Relaxed structures from a DFT study of an O vacancy holding one H in amorphous In-Ga oxide (In:Ga = 1:1)

They can include metastable forms and reference structures, such as a clean host or a free molecule. Learned potentials proposed many of the starting structures, and made any amorphous part.

A periodic cell (Ga36HIn36O107, charge +1), relaxed in r2SCAN:
180
Lattice="13.2648 0 0 0 13.2648 0 0 0 13.2648" pbc="T T T"
In 3.881 0.32 0.072
In 3.319 3.44 0.155
O 8.016 4.684 0.178
Ga 6.93 3.146 0.309
O 1.185 3.701 0.312
Ga 6.966 6.11 0.704
O 7.695 11.908 0.68
O 8.018 7.612 0.835
In 7.511 9.686 0.836
O 8.09 1.867 0.881
In 12.703 2.573 0.965
O 11.869 8.231 0.975
O 9.584 9.687 1.022
O 5.294 3.251 1.065
In 4.176 10.083 1.349
O 2.888 1.611 1.379
O 3.311 5.203 1.353
O 4.541 12.113 1.375
O 4.16 8.047 1.546
O 10.624 2.627 1.551
In 0.603 8.496 1.56
In 0.921 12.187 1.635
O 10.243 5.431 1.681
In 9.999 7.59 1.743
O 1.943 10.184 1.682
Ga 10.468 11.281 1.669
Ga 6.323 12.187 1.892
O 0.038 0.827 2.045
O 9.996 13.02 2.209
O 12.304 11.481 2.333
In 1.462 4.83 2.413
O 6.448 5.815 2.463
O 0.826 6.756 2.598
O 6.592 10.475 2.581
O 6.521 0.465 2.805
In 8.479 1.123 2.812
O 13.054 3.667 2.763
Ga 10.311 3.922 2.868
In 4.869 4.274 2.857
Ga 2.459 1.79 3.137
In 11.656 0.371 3.289
O 2.874 3.559 3.423
O 10.398 10.216 3.434
In 4.299 7.683 3.573
O 4.198 9.919 3.615
O 1.665 12.212 3.624
O 9.126 7.581 3.698
O 0.21 9.245 3.694
O 8.942 2.963 3.773
Ga 7.35 6.768 3.772
In 2.164 10.179 3.955
Ga 12.16 10.511 3.991
O 5.922 3.054 4.289
O 4.3 5.716 4.273
O 6.22 8.058 4.346
O 3.55 0.951 4.356
O 11.016 4.54 4.46
In 5.575 0.966 4.593
In 0.445 7.193 4.612
In 6.073 10.219 4.639
O 1.065 1.732 4.653
O 11.391 1.857 4.717
O 2.494 7.991 4.674
O 8.894 0.473 4.846
Ga 9.659 9.248 4.812
In 12.858 3.477 4.87
O 1.154 5.175 4.918
O 12.436 12.246 4.922
O 7.873 5.501 5.014
Ga 0.815 13.128 4.961
In 9.947 6.103 5.302
O 11.8 7.098 5.307
O 6.117 12.321 5.314
Ga 9.611 2.115 5.411
Ga 2.93 5.321 5.404
O 8.176 10.221 5.445
Ga 6.992 3.948 5.48
O 11.476 9.858 5.737
O 2.144 10.201 6.037
In 2.704 1.749 6.121
In 8.097 12.277 6.085
O 9.564 8.063 6.344
O 7.925 2.631 6.384
O 3.095 3.813 6.587
Ga 2.571 8.384 6.556
O 1.706 13.203 6.588
O 5.867 9.409 6.728
O 4.711 1.596 6.764
O 3.427 6.592 6.751
O 0.845 7.749 6.926
O 5.881 4.476 6.966
In 11.692 11.494 6.954
In 11.672 8.135 7.092
O 12.813 3.736 7.16
O 9.866 5.216 7.217
In 7.828 8.867 7.239
O 10.201 2.321 7.347
Ga 2.172 11.532 7.256
O 9.781 12.312 7.334
H 2.647 4.182 7.377
O 12.14 0.174 7.5
In 5.295 6.423 7.549
O 3.941 11.736 7.682
Ga 11.068 3.938 7.78
O 7.253 6.91 7.834
Ga 5.106 3.097 7.87
Ga 4.869 10.186 8.011
O 6.981 12.182 7.957
In 5.296 0.034 8.058
O 3.456 8.953 8.105
O 0.565 11.279 8.182
Ga 10.464 0.649 8.27
Ga 8.149 2.394 8.253
Ga 8.577 5.755 8.485
Ga 0.858 6.748 8.493
Ga 0.766 3.421 8.603
O 12.297 6.785 8.574
O 11.528 9.734 8.565
O 6.366 2.059 8.8
O 1.775 5.145 8.774
O 8.423 10.069 8.769
O 8.756 0.808 9.046
O 8.356 4.013 9.219
In 13.253 13.229 9.158
Ga 8.32 12.091 9.264
O 4.015 3.468 9.358
O 9.567 7.019 9.427
O 11.29 4.211 9.578
O 4.784 6.171 9.593
O 4.241 0.599 9.702
Ga 10.001 9.915 9.655
O 1.397 7.978 9.835
In 0.073 9.959 9.767
O 5.075 10.15 9.849
O 11.488 0.992 9.906
In 2.587 1.916 10.011
Ga 3.318 5.103 9.968
O 10.049 11.739 10.015
In 3.281 9.033 10.207
O 1.593 0.174 10.338
In 11.339 6.193 10.318
O 0.519 3.166 10.586
In 5.528 1.736 10.828
O 7.516 5.921 10.833
O 1.895 10.421 10.84
O 7.342 11.668 10.908
O 12.847 11.833 10.858
In 11.61 2.772 11.042
O 7.014 8.345 11.044
Ga 8.072 4.183 11.111
Ga 5.789 6.875 11.121
Ga 8.696 7.426 11.077
O 13.252 6.002 11.202
O 9.684 9.051 11.245
Ga 6.341 10.089 11.176
O 12.53 8.78 11.309
O 4.159 7.834 11.55
Ga 1.37 12.033 11.502
Ga 0.674 7.634 11.576
In 10.984 12.798 11.59
O 6.721 3.11 11.709
O 2.673 4.985 11.692
O 3.605 2.005 11.927
O 9.619 3.389 11.957
Ga 0.687 4.487 11.964
O 9.114 0.438 12.11
O 10.092 6.381 12.056
O 5.862 0.42 12.441
Ga 7.52 12.833 12.383
O 11.559 1.367 12.68
O 12.012 4.143 12.713
In 11.109 9.431 12.695
O 5.552 6.075 12.807
O 5.778 10.013 12.962
O 1.607 7.728 13.099
O 1.993 12.518 13.121
Ga 9.726 1.824 13.234
Ga 10.227 4.855 13.154
O 11.189 11.44 13.158
In 3.546 6.785 13.253

A periodic cell (Ga36HIn36O107, charge +1), relaxed in HSE06:
180
Lattice="13.2648 0 0 0 13.2648 0 0 0 13.2648" pbc="T T T"
In 3.552 6.82 0.013
In 3.864 0.322 0.058
In 3.297 3.442 0.12
O 8 4.692 0.196
Ga 6.922 3.159 0.308
O 1.161 3.688 0.285
Ga 6.967 6.12 0.725
O 7.677 11.906 0.673
O 8.088 1.889 0.895
O 8.011 7.623 0.892
In 7.504 9.689 0.86
In 12.69 2.571 0.957
O 5.279 3.278 1.048
O 11.853 8.251 0.992
O 9.573 9.695 1.033
O 3.283 5.203 1.308
O 4.543 12.114 1.35
O 2.891 1.618 1.357
In 4.173 10.094 1.389
O 10.622 2.633 1.549
O 4.148 8.066 1.575
In 0.593 8.487 1.572
In 0.917 12.171 1.644
O 10.23 5.441 1.673
O 1.938 10.168 1.703
Ga 10.475 11.277 1.675
In 9.995 7.599 1.758
Ga 6.315 12.193 1.881
O 0.003 0.803 2.015
O 12.309 11.453 2.324
O 10 13.003 2.253
In 1.463 4.837 2.382
O 6.448 5.814 2.48
O 0.812 6.75 2.608
O 6.566 10.485 2.582
O 13.092 3.648 2.749
O 6.545 0.457 2.805
In 8.493 1.123 2.812
In 4.867 4.277 2.846
Ga 10.302 3.93 2.857
Ga 2.483 1.81 3.116
In 11.663 0.376 3.289
O 2.877 3.575 3.387
O 10.413 10.193 3.445
In 4.301 7.691 3.594
O 4.193 9.922 3.644
O 1.674 12.196 3.616
O 9.138 7.574 3.712
O 0.217 9.239 3.709
O 8.96 2.953 3.775
Ga 7.354 6.769 3.783
In 2.16 10.167 3.972
Ga 12.167 10.505 3.993
O 4.266 5.717 4.238
O 3.584 0.97 4.322
O 5.931 3.052 4.28
O 6.222 8.064 4.341
O 11.041 4.56 4.426
In 5.598 0.963 4.577
O 1.092 1.725 4.628
In 0.447 7.182 4.617
In 6.079 10.226 4.645
O 11.405 1.864 4.709
O 2.492 7.984 4.688
In 12.87 3.478 4.843
Ga 9.664 9.247 4.823
O 8.882 0.481 4.853
O 1.148 5.172 4.925
O 12.451 12.257 4.905
Ga 0.834 13.128 4.94
O 7.892 5.495 5.009
In 9.971 6.104 5.295
O 11.814 7.107 5.332
O 6.139 12.329 5.309
Ga 9.621 2.106 5.41
Ga 2.926 5.321 5.402
O 8.183 10.223 5.443
Ga 7.005 3.944 5.469
O 11.495 9.873 5.753
In 2.736 1.729 6.083
O 2.155 10.192 6.052
In 8.113 12.273 6.085
O 7.94 2.644 6.388
O 9.575 8.072 6.351
O 3.07 3.785 6.551
Ga 2.573 8.368 6.568
O 1.741 13.198 6.554
O 3.462 6.581 6.737
O 5.892 9.445 6.736
O 4.721 1.577 6.764
O 5.873 4.455 6.949
O 0.858 7.735 6.946
In 11.708 11.507 6.95
In 11.681 8.149 7.101
O 12.831 3.71 7.191
O 9.885 5.203 7.194
In 7.832 8.862 7.24
O 10.217 2.312 7.331
Ga 2.176 11.534 7.257
O 9.806 12.323 7.315
H 2.645 4.125 7.357
O 12.162 0.161 7.53
In 5.3 6.376 7.579
O 3.946 11.72 7.694
Ga 11.08 3.923 7.774
O 7.253 6.897 7.808
Ga 5.133 3.071 7.867
In 5.303 0.013 8.046
Ga 4.86 10.163 8.021
O 7.007 12.213 7.951
O 3.465 8.924 8.117
O 0.587 11.297 8.206
Ga 10.474 0.648 8.267
Ga 8.15 2.388 8.252
Ga 8.589 5.744 8.445
Ga 0.852 6.762 8.522
Ga 0.77 3.444 8.646
O 12.293 6.81 8.595
O 11.549 9.743 8.577
O 8.446 10.072 8.749
O 6.376 2.04 8.805
O 1.773 5.161 8.787
O 8.771 0.811 9.038
O 8.325 4.021 9.199
In 13.24 13.226 9.203
O 4.046 3.472 9.336
Ga 8.32 12.094 9.272
O 9.554 6.991 9.415
O 11.219 4.207 9.576
O 4.785 6.162 9.608
O 4.263 0.594 9.683
Ga 10.012 9.926 9.651
In 0.08 9.981 9.787
O 11.478 0.993 9.915
In 2.615 1.889 9.931
O 1.384 7.994 9.859
O 5.071 10.132 9.858
Ga 3.322 5.085 9.965
O 10.039 11.743 10.026
In 3.272 9.037 10.216
In 11.321 6.169 10.308
O 1.576 0.202 10.373
O 0.426 3.208 10.563
In 5.52 1.737 10.831
O 1.911 10.446 10.826
O 7.5 5.921 10.858
O 7.333 11.659 10.906
O 12.848 11.847 10.88
In 11.579 2.78 11.04
O 7.015 8.344 11.042
Ga 8.054 4.184 11.093
Ga 5.785 6.88 11.137
Ga 8.692 7.417 11.054
O 13.218 6.024 11.229
O 9.714 9.026 11.221
Ga 6.333 10.082 11.189
O 12.569 8.852 11.363
O 4.136 7.821 11.544
Ga 1.376 12.043 11.512
Ga 0.657 7.648 11.597
In 10.963 12.807 11.601
O 6.717 3.105 11.707
O 2.649 4.949 11.668
O 3.596 2 11.898
Ga 0.666 4.49 11.947
O 9.591 3.4 11.956
O 10.081 6.375 12.036
O 9.093 0.44 12.12
O 5.844 0.412 12.425
Ga 7.504 12.826 12.378
O 11.527 1.379 12.672
O 11.982 4.139 12.714
In 11.092 9.437 12.704
O 5.551 6.123 12.836
O 5.786 9.994 12.975
Ga 10.214 4.865 13.148
O 1.598 7.722 13.117
O 1.99 12.499 13.139
Ga 9.705 1.843 13.224
O 11.153 11.442 13.153
